Relaxed structures: Pm-3m FeRh(100) on Fm-3m CaSe(100)

2 cells of FeRh(100) on 1 of CaSe(100), with [01-1] along [011]; the film is strained by −0.8% and −0.8% in the plane and +0.9% along its normal. The learned potential PET-MAD placed the film on the substrate, for up to three pairs of terminations. DFT then relaxed up to 6 Å on each side of the interface, with the rest of the substrate held and the rest of the film rigid, and the same atoms of each slab alone.

The interface (7 Ca, 8 Fe, 8 Rh and 7 Se atoms), relaxed in r2SCAN+rVV10:
30
Lattice="4.1864 0 0 0 4.1864 0 0 0 44.8" pbc="T T F"
Se 2.094 2.092 7.119
Ca 0.001 4.185 7.231
Ca 2.094 2.093 10.084
Se 4.185 4.186 10.125
Ca 0 0 13.063
Se 2.093 2.093 13.063
Se 0 0 16.023
Ca 2.093 2.093 16.023
Ca 0 0 18.983
Se 2.093 2.093 18.983
Se 0.001 0.001 21.929
Ca 2.093 2.094 21.937
Ca 0.009 4.186 24.846
Se 2.098 2.095 24.97
Fe 0.075 2.076 27.313
Fe 2.085 4.183 27.306
Rh 2.118 2.08 28.837
Rh 0.019 4.173 28.798
Fe 0.024 2.082 30.324
Fe 2.124 4.173 30.322
Rh 2.123 2.081 31.836
Rh 0.031 4.175 31.823
Fe 0.029 2.081 33.352
Fe 2.122 4.175 33.352
Rh 2.122 2.081 34.857
Rh 0.029 4.175 34.857
Fe 0.029 2.081 36.363
Fe 2.122 4.175 36.363
Rh 2.122 2.081 37.868
Rh 0.029 4.175 37.868

The slab of Fm-3m CaSe(100) alone (7 Ca and 7 Se atoms), relaxed in r2SCAN+rVV10:
14
Lattice="4.1864 0 0 0 4.1864 0 0 0 32" pbc="T T F"
Se 2.094 2.092 7.095
Ca 0.001 4.185 7.207
Ca 2.094 2.093 10.06
Se 4.185 4.186 10.101
Ca 0 0 13.039
Se 2.093 2.093 13.039
Se 0 0 15.999
Ca 2.093 2.093 15.999
Ca 0 0 18.96
Se 2.093 2.093 18.96
Se 0 0.001 21.901
Ca 2.093 2.097 21.937
Ca 4.185 0.001 24.792
Se 2.094 2.095 24.905

The strained slab of Pm-3m FeRh(100) alone (8 Fe and 8 Rh atoms), relaxed in r2SCAN+rVV10:
16
Lattice="4.1864 0 0 0 4.1864 0 0 0 24" pbc="T T F"
Fe 0.139 2.168 6.757
Fe 2.001 4.034 6.757
Rh 2.142 2.03 8.221
Rh 4.185 4.172 8.221
Fe 0.039 2.07 9.731
Fe 2.101 4.132 9.731
Rh 2.122 2.05 11.236
Rh 0.018 4.153 11.236
Fe 0.023 2.054 12.753
Fe 2.116 4.148 12.753
Rh 2.116 2.054 14.258
Rh 0.023 4.148 14.258
Fe 0.023 2.054 15.764
Fe 2.116 4.148 15.764
Rh 2.116 2.054 17.269
Rh 0.023 4.148 17.269

The interface (7 Ca, 8 Fe, 8 Rh and 7 Se atoms), relaxed in r2SCAN+rVV10:
30
Lattice="4.1864 0 0 0 4.1864 0 0 0 44.8" pbc="T T F"
Se 2.094 2.092 7.132
Ca 0.001 4.185 7.244
Ca 2.094 2.093 10.097
Se 4.185 4.186 10.139
Ca 0 0 13.076
Se 2.093 2.093 13.076
Se 0 0 16.037
Ca 2.093 2.093 16.037
Ca 0 0 18.997
Se 2.093 2.093 18.997
Se 4.18 4.183 21.939
Ca 2.088 2.091 21.961
Ca 0.055 0.062 24.865
Se 2.097 2.103 24.999
Rh 2.484 0.488 27.194
Rh 0.48 2.492 27.194
Fe 0.398 0.406 28.568
Fe 2.54 2.548 28.567
Rh 2.509 0.427 30.117
Rh 0.419 2.517 30.117
Fe 0.416 0.424 31.606
Fe 2.509 2.517 31.602
Rh 2.509 0.424 33.123
Rh 0.416 2.517 33.123
Fe 0.416 0.424 34.629
Fe 2.509 2.517 34.629
Rh 2.509 0.424 36.134
Rh 0.416 2.517 36.134
Fe 0.416 0.424 37.64
Fe 2.509 2.517 37.64

The strained slab of Pm-3m FeRh(100) alone (8 Fe and 8 Rh atoms), relaxed in r2SCAN+rVV10:
16
Lattice="4.1864 0 0 0 4.1864 0 0 0 24" pbc="T T F"
Rh 2.5 0.416 6.852
Rh 0.407 2.509 6.852
Fe 0.407 0.416 8.168
Fe 2.5 2.509 8.168
Rh 2.5 0.416 9.753
Rh 0.407 2.509 9.753
Fe 0.407 0.416 11.223
Fe 2.5 2.509 11.223
Rh 2.5 0.416 12.753
Rh 0.407 2.509 12.753
Fe 0.407 0.416 14.258
Fe 2.5 2.509 14.258
Rh 2.5 0.416 15.764
Rh 0.407 2.509 15.764
Fe 0.407 0.416 17.269
Fe 2.5 2.509 17.269
